Relaxed point defects in In3AlO6 (R-3)

Each is one defect in a periodic cell, named by the atoms that it adds and removes. Nearby atoms may have rearranged, and its site needn't be the most stable one. Unless it was free, the lattice is the bulk crystal's, which may come from another functional.

One interstitial H atom (Al8HIn24O48, charge +1), loosely relaxed in r2SCAN:
81
Lattice="0 0 -10.4599 -8.8503 5.1097 -3.4867 8.8503 5.1097 -3.4867" pbc="T T T"
O 0.579 8.82 -16.256
In -1.366 8.482 -15.27
O 5.091 6.161 -14.657
O 2.79 7.857 -14.663
Al 0.007 5.116 -13.949
O -5.088 4.07 -13.212
O 3.77 4.072 -13.209
O -0.992 8.889 -13.193
O 0.573 3.71 -12.79
O -1.509 5.31 -12.809
O 7.363 5.315 -12.766
O 0.926 6.307 -12.762
In -3.627 5.619 -12.624
In 5.237 5.611 -12.613
In 2.263 7.974 -12.61
Al -4.431 2.564 -12.175
Al 0.021 10.157 -12.151
In -1.37 3.405 -11.8
In -6.672 4.789 -11.775
In 2.178 4.784 -11.777
In -0.806 7.129 -11.771
O -5.352 6.469 -11.612
O 3.515 6.463 -11.614
O -2.919 7.441 -11.608
O 2.786 2.742 -11.198
O -3.446 3.896 -11.178
O 5.416 3.88 -11.174
O 0.67 8.698 -11.168
Al -4.42 7.661 -10.441
H 7.249 6.013 -10.153
O -0.97 3.849 -9.768
O -7.224 4.919 -9.717
O 1.649 4.911 -9.71
O -0.646 6.633 -9.717
O 0.955 1.197 -9.321
O -3.854 6.276 -9.27
O 5.049 6.259 -9.295
O 2.942 7.854 -9.276
In 2.283 2.872 -9.145
In 5.769 4.232 -9.1
In -3.065 4.3 -9.13
In 0.821 8.158 -9.117
Al 0.008 5.13 -8.71
In -0.782 2.122 -8.502
In -5.797 5.94 -8.309
In 3.07 5.943 -8.289
In -2.245 7.349 -8.292
O -2.889 2.358 -8.144
O -4.994 3.953 -8.138
O 3.852 3.956 -8.124
O -0.919 9.023 -8.138
O 0.635 3.555 -7.691
O -1.633 5.295 -7.702
O 7.221 5.342 -7.704
O 0.989 6.419 -7.688
Al -4.414 2.558 -6.971
Al 0.016 10.204 -6.981
O -0.791 1.37 -6.384
O -5.438 6.347 -6.261
O 3.458 6.346 -6.235
O -2.79 7.483 -6.241
O 2.935 2.769 -5.79
O -3.502 3.759 -5.791
O 5.362 3.762 -5.804
In -2.181 5.439 -5.655
In 0.855 3.133 -5.643
In 6.681 5.433 -5.624
In 1.381 6.845 -5.642
In -5.246 4.613 -4.812
In 3.639 4.615 -4.799
In -2.318 2.281 -4.717
O -0.908 3.873 -4.695
O -7.356 4.909 -4.686
O -0.573 6.496 -4.664
O 1.516 4.93 -4.642
O 0.92 1.376 -4.298
O -3.78 6.154 -4.224
O -2.795 2.378 -2.708
In 1.354 1.73 -2.184
Al 4.419 2.558 -1.748
O -0.574 1.416 -1.152

One interstitial H atom (Al8HIn24O48, charge -1), loosely relaxed in r2SCAN:
81
Lattice="0 0 -10.4599 -8.8503 5.1097 -3.4867 8.8503 5.1097 -3.4867" pbc="T T T"
Al -4.369 7.692 -15.688
In -1.246 8.637 -15.252
O -3.758 6.168 -14.655
O 2.721 7.886 -14.687
Al 0 5.141 -13.927
O -5.131 4.101 -13.203
O 3.788 4.078 -13.226
O -1.007 8.842 -13.11
O 7.296 5.317 -13.02
O 0.584 3.734 -12.761
O -1.515 5.312 -12.758
O 0.933 6.313 -12.754
In -3.658 5.612 -12.589
In 5.238 5.633 -12.648
In 2.256 7.999 -12.603
Al -4.477 2.593 -12.202
In -1.377 3.383 -11.782
In -6.859 4.824 -11.766
In 2.192 4.798 -11.788
In -0.826 7.143 -11.759
O -5.414 6.455 -11.598
O 3.512 6.47 -11.628
O -2.966 7.438 -11.603
O 2.849 2.779 -11.205
O -3.462 3.882 -11.168
O 5.468 3.921 -11.2
O 0.668 8.688 -11.164
O -0.984 3.729 -9.717
O 1.636 4.902 -9.74
O -0.662 6.566 -9.728
O -7.153 4.929 -9.622
O 0.955 1.247 -9.537
O -3.842 6.254 -9.272
O 5 6.257 -9.268
O 2.94 7.848 -9.275
In 2.259 2.869 -9.162
In -3.03 4.249 -9.103
In 5.799 4.268 -9.116
In 0.822 8.127 -9.135
Al -0.006 5.049 -8.715
In -0.748 1.873 -8.278
In -5.771 5.935 -8.272
In 3.057 5.925 -8.302
In -2.24 7.339 -8.294
O -0.927 9.013 -8.268
O -2.882 2.307 -8.113
O -4.957 3.935 -8.117
O 3.846 3.946 -8.142
H 0.002 0.002 -7.732
O 0.662 3.526 -7.714
O -1.631 5.283 -7.681
O 7.189 5.299 -7.678
O 0.98 6.364 -7.718
Al -4.399 2.541 -6.954
Al 4.399 2.542 -6.955
O 3.425 6.353 -6.253
O -5.354 6.366 -6.242
O -2.736 7.506 -6.23
O -0.69 1.564 -6.137
O 0.599 8.771 -6.05
O 2.917 2.763 -5.781
O -3.494 3.768 -5.786
O 5.325 3.751 -5.788
In 1.353 6.832 -5.675
In 0.795 3.066 -5.629
In 6.626 5.445 -5.649
In -2.163 5.474 -5.616
Al 0.001 0.002 -5.186
In -2.252 2.256 -4.786
In -5.234 4.613 -4.809
In 3.601 4.611 -4.815
O -7.341 4.913 -4.782
O 1.494 4.918 -4.655
O -0.928 3.962 -4.63
O -0.555 6.571 -4.625
O 0.994 1.346 -4.191
O 5.021 6.19 -4.232
O -2.834 2.402 -2.756
In 1.401 1.76 -2.162
O -0.584 1.408 -1.295
Al -0.001 0.002 -0.148

One interstitial Li atom (Al8In24LiO48, charge +1), relaxed in r2SCAN:
81
Lattice="0 0 -10.4599 -8.8503 5.1097 -3.4867 8.8503 5.1097 -3.4867" pbc="T T T"
O 0.571 8.847 -16.113
In -1.483 8.363 -15.313
O 2.838 7.839 -14.672
O -0.959 8.94 -13.263
O 3.753 4.062 -13.206
O 0.575 3.706 -12.778
O -1.481 5.321 -12.788
O 0.926 6.322 -12.79
In -3.571 5.634 -12.653
O 7.378 5.306 -12.626
In 5.235 5.61 -12.599
In 2.253 7.987 -12.63
In -1.362 3.396 -11.799
In -6.494 4.752 -11.826
In 2.171 4.792 -11.778
In -0.79 7.159 -11.783
O -5.303 6.475 -11.662
O 3.5 6.469 -11.629
O -2.892 7.48 -11.641
O 2.759 2.729 -11.168
O 5.374 3.846 -11.186
O -3.438 3.889 -11.211
O 0.662 8.718 -11.166
Li -8.845 5.112 -10.964
Al 0.002 0.002 -10.372
O -0.982 3.855 -9.76
O -7.258 4.918 -9.78
O 1.643 4.942 -9.72
O -0.649 6.666 -9.717
O -3.864 6.278 -9.301
O 5.013 6.261 -9.304
O 2.922 7.874 -9.291
In -3.09 4.311 -9.168
O 0.908 1.181 -9.139
In 2.243 2.886 -9.111
In 5.793 4.281 -9.142
In 0.811 8.194 -9.094
Al 0.009 5.16 -8.719
In -0.865 2.217 -8.34
In 3.065 5.948 -8.291
In -5.803 5.957 -8.298
In -2.256 7.344 -8.313
O -2.952 2.391 -8.176
O -5.027 3.977 -8.153
O 3.855 3.958 -8.143
O -0.928 9.024 -8.056
O 0.646 3.647 -7.699
O -1.645 5.297 -7.724
O 7.22 5.291 -7.679
O 0.986 6.47 -7.682
Al -4.437 2.562 -6.983
Al 4.438 2.566 -6.983
O -0.627 1.475 -6.292
O -2.841 7.443 -6.274
O -5.443 6.325 -6.231
O 3.462 6.33 -6.234
O 2.918 2.753 -5.817
O -3.5 3.736 -5.815
O 5.359 3.756 -5.805
In 0.813 3.066 -5.655
In -2.182 5.389 -5.679
In 6.693 5.424 -5.607
In 1.382 6.839 -5.625
Al 4.468 7.635 -5.232
Al 0.002 0 -5.095
In -2.253 2.218 -4.811
In -5.227 4.595 -4.824
In 3.621 4.596 -4.804
O -0.925 3.879 -4.667
O 1.503 4.906 -4.656
O -0.588 6.469 -4.689
O -7.346 4.904 -4.57
O 0.974 1.326 -4.193
O -3.76 6.146 -4.238
O 5.114 6.134 -4.195
Al 0.004 5.097 -3.496
O -5.02 4.036 -2.787
O -2.75 2.343 -2.745
In 1.354 1.716 -2.122
Al 4.382 2.537 -1.745
O -0.568 1.406 -1.084

One interstitial Ag atom (AgAl8In24O48, charge +1), loosely relaxed in r2SCAN:
81
Lattice="0 0 -10.4599 -8.8503 5.1097 -3.4867 8.8503 5.1097 -3.4867" pbc="T T T"
O 0.607 8.809 -16.33
In -1.512 8.339 -15.384
O 2.807 7.855 -14.695
Al 0.005 5.12 -13.949
O 3.751 4.064 -13.222
O -1.059 8.776 -13.141
O 0.578 3.726 -12.772
O -1.485 5.325 -12.788
O 7.322 5.292 -12.841
O 0.934 6.332 -12.789
In -3.576 5.645 -12.66
In 5.216 5.613 -12.626
In 2.281 7.985 -12.614
In -6.471 4.744 -11.897
In -1.374 3.394 -11.83
In 2.172 4.801 -11.789
In -0.802 7.122 -11.755
O -5.335 6.476 -11.677
O 3.506 6.467 -11.627
O -2.929 7.447 -11.6
O 2.788 2.753 -11.184
O -3.456 3.894 -11.22
O 5.393 3.862 -11.21
O 0.676 8.697 -11.138
Ag 8.842 5.112 -10.964
Al 4.431 7.658 -10.463
O -0.994 3.87 -9.797
O 1.644 4.941 -9.736
O -0.645 6.64 -9.717
O -7.083 4.916 -9.648
O 0.92 1.232 -9.354
O 5.016 6.246 -9.303
O -3.869 6.275 -9.301
O 2.937 7.857 -9.285
In -3.101 4.305 -9.174
In 2.251 2.898 -9.139
In 5.775 4.254 -9.128
In 0.83 8.159 -9.094
Al 0.01 5.147 -8.731
In -0.871 2.251 -8.414
Al -8.843 5.111 -8.426
In 3.072 5.939 -8.303
In -5.767 5.967 -8.268
In -2.251 7.335 -8.342
O -2.94 2.365 -8.194
O -0.927 9.013 -8.154
O -4.985 3.962 -8.115
O 3.847 3.952 -8.142
O 0.647 3.62 -7.725
O -1.643 5.281 -7.733
O 7.199 5.287 -7.654
O 0.99 6.43 -7.698
Al 4.414 2.555 -6.975
O -2.852 7.426 -6.31
O -0.716 1.642 -6.167
O -5.426 6.344 -6.23
O 3.457 6.331 -6.249
O 2.9 2.756 -5.815
O -3.498 3.734 -5.816
O 5.336 3.75 -5.799
In -2.176 5.384 -5.688
In 1.384 6.823 -5.653
In 0.796 3.097 -5.642
In 6.652 5.423 -5.61
Al 4.451 7.641 -5.245
In -5.226 4.604 -4.856
In -2.281 2.244 -4.785
In 3.606 4.594 -4.817
O -7.34 4.913 -4.667
O 1.499 4.915 -4.655
O -0.574 6.493 -4.707
O -0.938 3.925 -4.626
O 0.982 1.348 -4.164
O 5.073 6.15 -4.213
O -3.751 6.157 -4.246
O -5.006 4.04 -2.822
O -2.779 2.351 -2.747
In 1.369 1.751 -2.119
Al 4.389 2.547 -1.757
O -0.584 1.408 -1.179
Al 0.001 0 -0.043

One interstitial Ag atom (AgAl8In24O48, charge +3, atomic moments summing to 1.9 μB), loosely relaxed in r2SCAN:
81
Lattice="0 0 -10.4599 -8.8503 5.1097 -3.4867 8.8503 5.1097 -3.4867" pbc="T T T"
O 0.584 8.856 -16.174
In -1.594 8.25 -15.361
O 2.821 7.853 -14.678
O 5.108 6.135 -14.631
O 3.731 4.063 -13.19
O -0.992 8.913 -13.213
O 0.565 3.713 -12.774
O -1.479 5.328 -12.804
O 0.915 6.331 -12.793
O 7.365 5.297 -12.689
In -3.548 5.659 -12.686
In 5.182 5.615 -12.588
In 2.261 7.96 -12.611
In -6.344 4.728 -11.875
In -1.376 3.404 -11.823
In 2.146 4.797 -11.765
O -5.305 6.499 -11.69
In -0.787 7.107 -11.737
O 3.483 6.473 -11.606
O -2.883 7.489 -11.647
O -3.466 3.91 -11.23
O 5.381 3.859 -11.19
O 2.747 2.739 -11.144
O 0.66 8.698 -11.148
O -0.99 3.921 -9.809
O -7.214 4.918 -9.731
O 1.643 4.972 -9.705
O -0.643 6.682 -9.692
O -3.873 6.29 -9.317
O 5.015 6.271 -9.308
O 2.923 7.884 -9.286
O 0.89 1.205 -9.201
In -3.124 4.333 -9.2
In 2.261 2.937 -9.101
In 5.754 4.292 -9.122
In 0.826 8.188 -9.079
Al 0.014 5.193 -8.719
In -0.922 2.384 -8.385
Al 8.848 5.109 -8.42
In -5.762 5.997 -8.252
In 3.072 5.973 -8.278
In -2.258 7.342 -8.335
O -2.975 2.392 -8.207
O -5.042 3.992 -8.16
O 3.855 3.977 -8.121
O -0.933 9.023 -8.07
O 0.646 3.646 -7.706
O -1.65 5.277 -7.743
O 7.198 5.31 -7.664
O 0.986 6.484 -7.658
Ag -0.005 0.013 -7.586
Al -4.45 2.571 -6.98
Al 4.439 2.579 -6.979
O -0.657 1.543 -6.253
O -2.893 7.417 -6.321
O -5.463 6.339 -6.208
O 3.471 6.324 -6.218
O 2.912 2.751 -5.819
O -3.507 3.737 -5.832
O 5.355 3.758 -5.801
In -2.186 5.363 -5.712
In 0.828 3.101 -5.639
In 6.666 5.422 -5.595
In 1.401 6.804 -5.614
Al 4.478 7.623 -5.233
In -2.309 2.248 -4.767
In -5.224 4.609 -4.85
In 3.626 4.585 -4.792
O -0.933 3.875 -4.671
O -0.579 6.466 -4.717
O -7.342 4.917 -4.582
O 1.506 4.904 -4.635
O -3.743 6.167 -4.257
O 0.986 1.34 -4.18
Al 0.003 5.096 -3.493
O -4.973 4.02 -2.834
O -2.755 2.336 -2.723
In 1.351 1.745 -2.11
Al 4.352 2.54 -1.745
O -0.582 1.416 -1.099
Al -0.003 0.01 -0.009

One interstitial Ag atom (AgAl8In24O48, charge +2, atomic moments summing to 0.9 μB), loosely relaxed in r2SCAN:
81
Lattice="0 0 -10.4599 -8.8503 5.1097 -3.4867 8.8503 5.1097 -3.4867" pbc="T T T"
O 0.599 8.841 -16.237
In -1.556 8.265 -15.31
O 2.817 7.868 -14.697
O 5.102 6.141 -14.646
O 3.754 4.064 -13.216
O -1.054 8.787 -13.144
O 0.575 3.711 -12.783
O -1.48 5.32 -12.807
O 0.926 6.319 -12.795
O 7.38 5.298 -12.702
In -3.561 5.648 -12.675
In 5.211 5.61 -12.6
In 2.259 7.963 -12.629
In -6.417 4.747 -11.933
Al -0.017 10.198 -11.926
In -1.374 3.395 -11.836
In 2.167 4.795 -11.785
O -5.324 6.479 -11.68
In -0.801 7.107 -11.749
O 3.5 6.47 -11.631
O -2.922 7.445 -11.605
O 2.78 2.75 -11.184
O -3.457 3.9 -11.231
O 5.381 3.862 -11.197
O 0.681 8.693 -11.149
Al 4.415 7.664 -10.478
O -0.989 3.91 -9.816
O -7.218 4.911 -9.729
O 1.647 4.96 -9.727
O -0.646 6.671 -9.703
O 0.931 1.257 -9.349
O -3.877 6.279 -9.293
O 5.017 6.25 -9.316
O 2.935 7.868 -9.295
In -3.111 4.322 -9.195
In 2.263 2.918 -9.14
In 5.762 4.254 -9.114
In 0.829 8.176 -9.094
Al 0.016 5.178 -8.731
In -0.874 2.335 -8.42
In -5.779 5.973 -8.266
In 3.075 5.955 -8.295
In -2.254 7.342 -8.33
O -2.946 2.385 -8.209
O -5.032 3.974 -8.166
O 3.846 3.959 -8.127
O -0.929 9.025 -8.097
O 0.649 3.642 -7.714
O -1.644 5.279 -7.743
O 7.192 5.292 -7.659
O 0.994 6.463 -7.682
Ag -0.012 0.014 -7.561
Al 4.421 2.555 -6.973
O -2.855 7.427 -6.304
O -0.681 1.565 -6.217
O -5.438 6.336 -6.228
O 3.469 6.324 -6.232
O 2.901 2.741 -5.816
O -3.5 3.732 -5.842
O 5.345 3.749 -5.801
In -2.175 5.368 -5.708
In 0.812 3.087 -5.644
In 6.659 5.419 -5.607
In 1.396 6.814 -5.637
Al 4.469 7.633 -5.242
In -5.217 4.604 -4.864
In -2.296 2.235 -4.787
In 3.621 4.585 -4.807
O -0.934 3.884 -4.659
O 1.507 4.903 -4.651
O -0.566 6.46 -4.719
O -7.337 4.906 -4.637
O -3.737 6.159 -4.257
O 0.982 1.322 -4.178
Al 0.007 5.097 -3.497
O -4.983 4.027 -2.842
O -2.768 2.339 -2.744
In 1.363 1.742 -2.116
Al 4.377 2.543 -1.762
O -0.592 1.407 -1.147
Al 0.013 0.016 -0.027

One interstitial C atom (Al8CIn24O48, charge +2), loosely relaxed in r2SCAN:
81
Lattice="0 0 -10.4599 -8.8503 5.1097 -3.4867 8.8503 5.1097 -3.4867" pbc="T T T"
O 0.59 8.802 -16.426
In -1.373 8.488 -15.548
O 5.033 6.213 -14.636
O 2.723 7.923 -14.644
Al -0.004 5.137 -13.939
O -0.839 9.165 -13.309
O -5.144 4.111 -13.189
O 3.779 4.104 -13.175
O 7.309 5.351 -12.952
O -1.537 5.313 -12.816
O 0.567 3.77 -12.75
O 0.895 6.357 -12.748
In -3.671 5.639 -12.615
In 5.216 5.655 -12.6
In 2.271 7.994 -12.575
Al -4.48 2.614 -12.163
Al 4.433 2.576 -12.19
In -1.401 3.412 -11.806
In -6.795 4.832 -11.735
In 2.17 4.822 -11.747
In -0.811 7.004 -11.66
O -2.865 7.523 -11.671
O -5.379 6.491 -11.584
O 3.501 6.488 -11.582
O 2.834 2.796 -11.169
O -3.467 3.924 -11.173
O 5.536 3.889 -11.188
O 0.584 8.637 -11.103
C 8.523 5.08 -10.541
O -0.989 3.846 -9.771
O 1.63 4.913 -9.685
O -0.651 6.593 -9.653
O -7.184 4.94 -9.535
O 0.95 1.23 -9.412
O -3.833 6.295 -9.322
O 5.024 6.284 -9.256
O 2.923 7.857 -9.248
In 2.272 2.886 -9.134
In -3.072 4.294 -9.123
In 5.761 4.316 -9.124
In 0.821 8.116 -9.031
Al -0.012 5.093 -8.671
In -0.816 2.091 -8.551
Al -8.734 5.123 -8.278
In 3.054 5.947 -8.259
In -5.716 5.995 -8.263
In -2.257 7.347 -8.321
O -0.939 9.026 -8.182
O -2.884 2.357 -8.105
O -4.978 3.973 -8.099
O 3.859 3.97 -8.134
O 0.594 3.511 -7.687
O -1.662 5.28 -7.685
O 7.237 5.382 -7.68
O 0.973 6.366 -7.649
Al 4.424 2.593 -6.962
Al -4.42 2.577 -6.937
O -0.612 1.142 -6.479
O -2.834 7.464 -6.29
O -5.422 6.386 -6.231
O 3.436 6.369 -6.21
O 2.94 2.797 -5.771
O -3.526 3.769 -5.758
O 5.347 3.789 -5.802
In 0.87 3.154 -5.645
In -2.202 5.431 -5.644
In 6.629 5.467 -5.579
In 1.38 6.854 -5.624
In -5.267 4.63 -4.787
In 3.627 4.639 -4.77
O -7.369 4.941 -4.764
In -2.36 2.298 -4.695
O -0.914 3.853 -4.712
O -0.6 6.537 -4.656
O 1.496 4.946 -4.617
O 0.954 1.473 -4.192
O -3.777 6.172 -4.213
O -2.841 2.396 -2.699
In 1.395 1.816 -2.115
O -0.577 1.444 -1.22
Al 0.025 0.022 -0.1

One interstitial C atom (Al8CIn24O48, charge +4), loosely relaxed in r2SCAN:
81
Lattice="0 0 -10.4599 -8.8503 5.1097 -3.4867 8.8503 5.1097 -3.4867" pbc="T T T"
Al -4.326 7.699 -15.67
In -1.35 8.485 -15.563
O 2.688 8 -14.702
O 4.945 6.234 -14.611
Al 0.004 5.127 -13.951
O -0.79 9.188 -13.457
O 3.776 4.086 -13.162
O 7.34 5.334 -13.062
O -1.499 5.303 -12.825
O 0.905 6.384 -12.778
O 0.608 3.802 -12.716
In -3.607 5.648 -12.676
In 5.218 5.639 -12.605
In 2.212 8.018 -12.63
Al -4.502 2.625 -12.185
In -6.673 4.81 -12.076
In -1.393 3.376 -11.879
In 2.192 4.87 -11.715
O -5.36 6.454 -11.651
In -0.787 7.032 -11.686
O -2.833 7.525 -11.672
O 3.494 6.522 -11.623
O -3.486 3.938 -11.235
O 5.581 3.894 -11.22
O 2.928 2.824 -11.121
O 0.608 8.669 -11.052
Al 4.436 7.653 -10.464
O -7.575 4.959 -9.986
O -0.99 3.754 -9.84
O 1.65 4.908 -9.675
O -0.635 6.507 -9.695
O 0.947 1.199 -9.581
O 5.072 6.245 -9.291
O -3.841 6.271 -9.34
In -3.086 4.272 -9.191
O 2.986 7.794 -9.231
In 2.273 2.883 -9.117
In 5.833 4.297 -9.146
In 0.913 7.877 -9.038
Al -0.02 5.01 -8.699
In -0.827 2.039 -8.588
O -0.884 9.065 -8.528
In -2.227 7.325 -8.389
O -2.909 2.354 -8.167
O -5.101 4.008 -8.186
In 3.119 5.888 -8.228
In -5.689 6.029 -8.197
O 3.898 3.935 -8.137
O 0.583 3.438 -7.732
O -1.667 5.231 -7.748
O 7.2 5.362 -7.563
O 0.98 6.274 -7.636
Al 4.41 2.553 -6.978
C -0.01 0.005 -6.46
O -0.521 1.2 -6.477
O -2.756 7.484 -6.351
O 3.424 6.342 -6.188
O -5.315 6.418 -6.205
O 0.564 8.802 -6.089
O -3.509 3.757 -5.853
O 2.873 2.706 -5.805
In 0.805 3.022 -5.657
O 5.255 3.737 -5.745
In -2.156 5.41 -5.703
In 6.364 5.489 -5.553
In 1.36 6.812 -5.631
O -7.414 4.922 -5.058
In -5.229 4.628 -4.904
In -2.367 2.276 -4.715
O -0.917 3.802 -4.698
In 3.539 4.577 -4.742
O -0.582 6.526 -4.678
O 1.458 4.879 -4.649
O -3.696 6.16 -4.26
O 1.05 1.311 -4.081
Al -8.85 5.108 -3.772
Al 0.004 0.01 -3.377
O -5.105 4.092 -2.865
O -2.897 2.408 -2.723
In 1.576 1.966 -2.062
O -0.551 1.334 -1.58

One interstitial C atom (Al8CIn24O48), loosely relaxed in r2SCAN:
81
Lattice="0 0 -10.4599 -8.8503 5.1097 -3.4867 8.8503 5.1097 -3.4867" pbc="T T T"
Al -0.011 10.198 -17.417
O 0.587 8.818 -16.242
In -1.307 8.482 -15.224
O 2.794 7.865 -14.73
O -0.666 9.112 -13.126
O -1.563 5.134 -12.85
O 1.035 5.959 -12.824
O 0.518 3.564 -12.744
O 7.369 5.292 -12.726
In -3.668 5.579 -12.657
In 2.21 7.831 -12.734
In 5.265 5.593 -12.625
C 0.19 8.355 -12.162
In -1.41 3.277 -11.78
In 2.236 4.675 -11.786
In -6.697 4.819 -11.742
O 3.523 6.416 -11.672
O -5.343 6.466 -11.652
In -0.872 6.654 -11.664
O -2.923 7.411 -11.679
O 2.854 2.695 -11.183
O -3.471 3.867 -11.198
O 5.533 3.833 -11.115
O 0.427 9.214 -11.034
Al -4.398 7.652 -10.485
Al 4.379 7.653 -10.528
O -0.995 3.815 -9.755
O -7.221 5.298 -9.765
O 1.657 4.908 -9.739
O -0.619 6.595 -9.626
O 2.857 7.867 -9.366
O 0.919 1.214 -9.324
O -3.821 6.259 -9.297
O 4.952 6.278 -9.333
In 2.28 2.87 -9.141
In -3.087 4.266 -9.142
In 5.839 4.29 -9.067
In 0.779 8.185 -9.122
Al 0.022 5.09 -8.683
In -0.813 2.076 -8.344
In 3.059 5.938 -8.325
In -5.791 5.95 -8.33
In -2.259 7.324 -8.262
O -2.933 2.353 -8.184
O -5.059 3.923 -8.225
O 3.886 3.954 -8.158
O -0.934 8.988 -8.105
O 0.691 3.595 -7.754
O 7.138 5.455 -7.772
O -1.631 5.265 -7.68
O 1 6.417 -7.681
O -0.734 1.688 -6.279
O -5.405 6.309 -6.266
O 3.457 6.323 -6.262
O -2.749 7.466 -6.217
O -3.547 3.774 -5.868
O 2.99 2.795 -5.828
O 5.409 3.733 -5.845
In 0.861 3.133 -5.729
In 6.683 5.411 -5.696
In -2.154 5.438 -5.634
In 1.385 6.821 -5.645
Al 4.418 7.656 -5.259
Al 0.026 0.393 -5.243
Al -4.378 7.619 -5.231
In -2.34 2.322 -4.84
In -5.253 4.581 -4.85
In 3.658 4.585 -4.821
O -0.926 3.933 -4.704
O -7.361 4.896 -4.658
O 1.527 4.878 -4.707
O -0.54 6.521 -4.582
O 0.984 1.569 -4.225
O -3.756 6.115 -4.242
O 5.088 6.132 -4.226
Al 0.04 4.977 -3.5
O -2.822 2.367 -2.768
O 3.859 4.01 -2.751
O -5.112 4.057 -2.794
In 1.371 1.682 -2.153
O -0.614 1.327 -1.16

One interstitial C atom (Al8CIn24O48, charge +1, atomic moments summing to 0.8 μB), loosely relaxed in r2SCAN:
81
Lattice="0 0 -10.4599 -8.8503 5.1097 -3.4867 8.8503 5.1097 -3.4867" pbc="T T T"
O 0.581 8.816 -16.255
In -1.326 8.476 -15.272
O 2.784 7.859 -14.714
O -0.702 9.101 -13.11
O -1.571 5.125 -12.885
O 1.015 6.056 -12.78
O 0.546 3.621 -12.742
O 7.373 5.302 -12.74
In -3.682 5.579 -12.668
In 2.23 7.877 -12.716
In 5.268 5.602 -12.625
C -0.015 8.363 -12.136
In -1.412 3.275 -11.8
In 2.242 4.704 -11.787
In -6.692 4.807 -11.768
O 3.52 6.434 -11.67
O -2.911 7.401 -11.683
O -5.353 6.458 -11.638
In -0.885 6.569 -11.625
O 2.851 2.706 -11.186
O -3.469 3.87 -11.204
O 5.534 3.845 -11.12
O 0.397 9.139 -11.092
Al -4.401 7.645 -10.485
Al 4.391 7.654 -10.514
O -0.991 3.84 -9.778
O 1.662 4.92 -9.742
O -7.191 5.047 -9.709
O -0.603 6.611 -9.623
O 2.86 7.865 -9.359
O 0.924 1.212 -9.319
O -3.819 6.255 -9.301
O 4.964 6.278 -9.323
In 2.279 2.872 -9.147
In -3.083 4.264 -9.143
In 5.812 4.29 -9.068
In 0.791 8.166 -9.065
Al 0.027 5.095 -8.681
In -0.81 2.086 -8.358
In 3.064 5.936 -8.314
In -5.773 5.954 -8.323
In -2.259 7.33 -8.267
O -2.925 2.357 -8.178
O -5.067 3.918 -8.204
O 3.882 3.946 -8.154
O -0.937 9.001 -8.121
O 0.688 3.601 -7.762
O 7.165 5.449 -7.779
O -1.632 5.27 -7.686
O 1.003 6.412 -7.668
Al -0.007 10.212 -6.968
O -0.683 1.679 -6.298
O -5.4 6.322 -6.267
O 3.457 6.316 -6.254
O -2.754 7.469 -6.223
O -3.539 3.774 -5.864
O 2.974 2.777 -5.832
O 5.4 3.731 -5.848
In 0.862 3.169 -5.727
In 6.681 5.414 -5.701
In -2.153 5.434 -5.634
In 1.39 6.826 -5.636
Al 4.415 7.65 -5.255
Al 0.027 0.406 -5.244
Al -4.382 7.626 -5.229
In -5.248 4.59 -4.851
In -2.322 2.321 -4.84
In 3.663 4.583 -4.818
O -0.905 3.93 -4.712
O -7.359 4.9 -4.671
O 1.542 4.897 -4.671
O -0.541 6.525 -4.585
O 1.018 1.539 -4.241
O -3.758 6.12 -4.244
O 5.102 6.137 -4.227
Al 0.047 5.009 -3.504
O -2.825 2.358 -2.775
O -5.123 4.048 -2.793
O 3.856 4.024 -2.748
In 1.385 1.708 -2.156
O -0.591 1.344 -1.179

One interstitial C atom (Al8CIn24O48, charge +3, atomic moments summing to 0.7 μB), loosely relaxed in r2SCAN:
81
Lattice="0 0 -10.4599 -8.8503 5.1097 -3.4867 8.8503 5.1097 -3.4867" pbc="T T T"
Al -4.324 7.699 -15.669
In -1.348 8.487 -15.566
O 2.688 8 -14.706
O 4.94 6.238 -14.608
Al 0.004 5.129 -13.949
O -0.782 9.182 -13.46
O 3.778 4.085 -13.162
O 7.34 5.334 -13.073
O -1.498 5.305 -12.824
O 0.908 6.382 -12.78
O 0.608 3.802 -12.717
In -3.608 5.65 -12.673
In 5.218 5.639 -12.604
In 2.214 8.018 -12.63
Al -4.503 2.626 -12.185
In -6.675 4.811 -12.08
In -1.393 3.377 -11.879
In 2.191 4.871 -11.714
In -0.787 7.037 -11.686
O -2.841 7.519 -11.665
O -5.364 6.454 -11.648
O 3.495 6.521 -11.621
O -3.489 3.937 -11.233
O 5.582 3.894 -11.222
O 2.934 2.827 -11.119
O 0.611 8.67 -11.049
Al 4.438 7.653 -10.463
O -7.568 4.959 -9.978
O -0.99 3.757 -9.84
O 1.647 4.907 -9.675
O -0.633 6.506 -9.694
O 0.947 1.202 -9.595
O 5.07 6.244 -9.294
O -3.843 6.271 -9.339
In -3.088 4.272 -9.189
O 2.987 7.795 -9.233
In 2.273 2.883 -9.116
In 5.834 4.294 -9.144
In 0.913 7.877 -9.034
Al -0.021 5.009 -8.698
In -0.827 2.036 -8.593
O -0.885 9.066 -8.532
In -2.228 7.325 -8.39
O -2.908 2.351 -8.164
O -5.095 4.005 -8.179
In 3.121 5.889 -8.228
In -5.694 6.026 -8.197
O 3.896 3.934 -8.134
O 0.58 3.438 -7.734
O -1.665 5.231 -7.747
O 7.199 5.359 -7.562
O 0.979 6.268 -7.633
Al 4.408 2.552 -6.977
C -0.004 0.002 -6.465
O -0.517 1.195 -6.486
O -2.758 7.484 -6.351
O 3.425 6.343 -6.188
O -5.315 6.42 -6.204
O 0.566 8.802 -6.101
O -3.509 3.758 -5.855
O 2.872 2.708 -5.806
In 0.801 3.021 -5.657
O 5.254 3.736 -5.746
In -2.154 5.41 -5.7
In 1.36 6.812 -5.63
In 6.363 5.49 -5.549
O -7.416 4.921 -5.061
In -5.229 4.628 -4.904
In -2.364 2.275 -4.714
O -0.919 3.812 -4.69
In 3.538 4.575 -4.741
O -0.581 6.53 -4.675
O 1.457 4.879 -4.647
O -3.697 6.163 -4.259
O 1.046 1.312 -4.079
Al 0.003 0.009 -3.375
O -5.102 4.091 -2.865
O -2.9 2.407 -2.72
In 1.576 1.966 -2.059
O -0.552 1.334 -1.581
Al 0 -0.001 -0.292
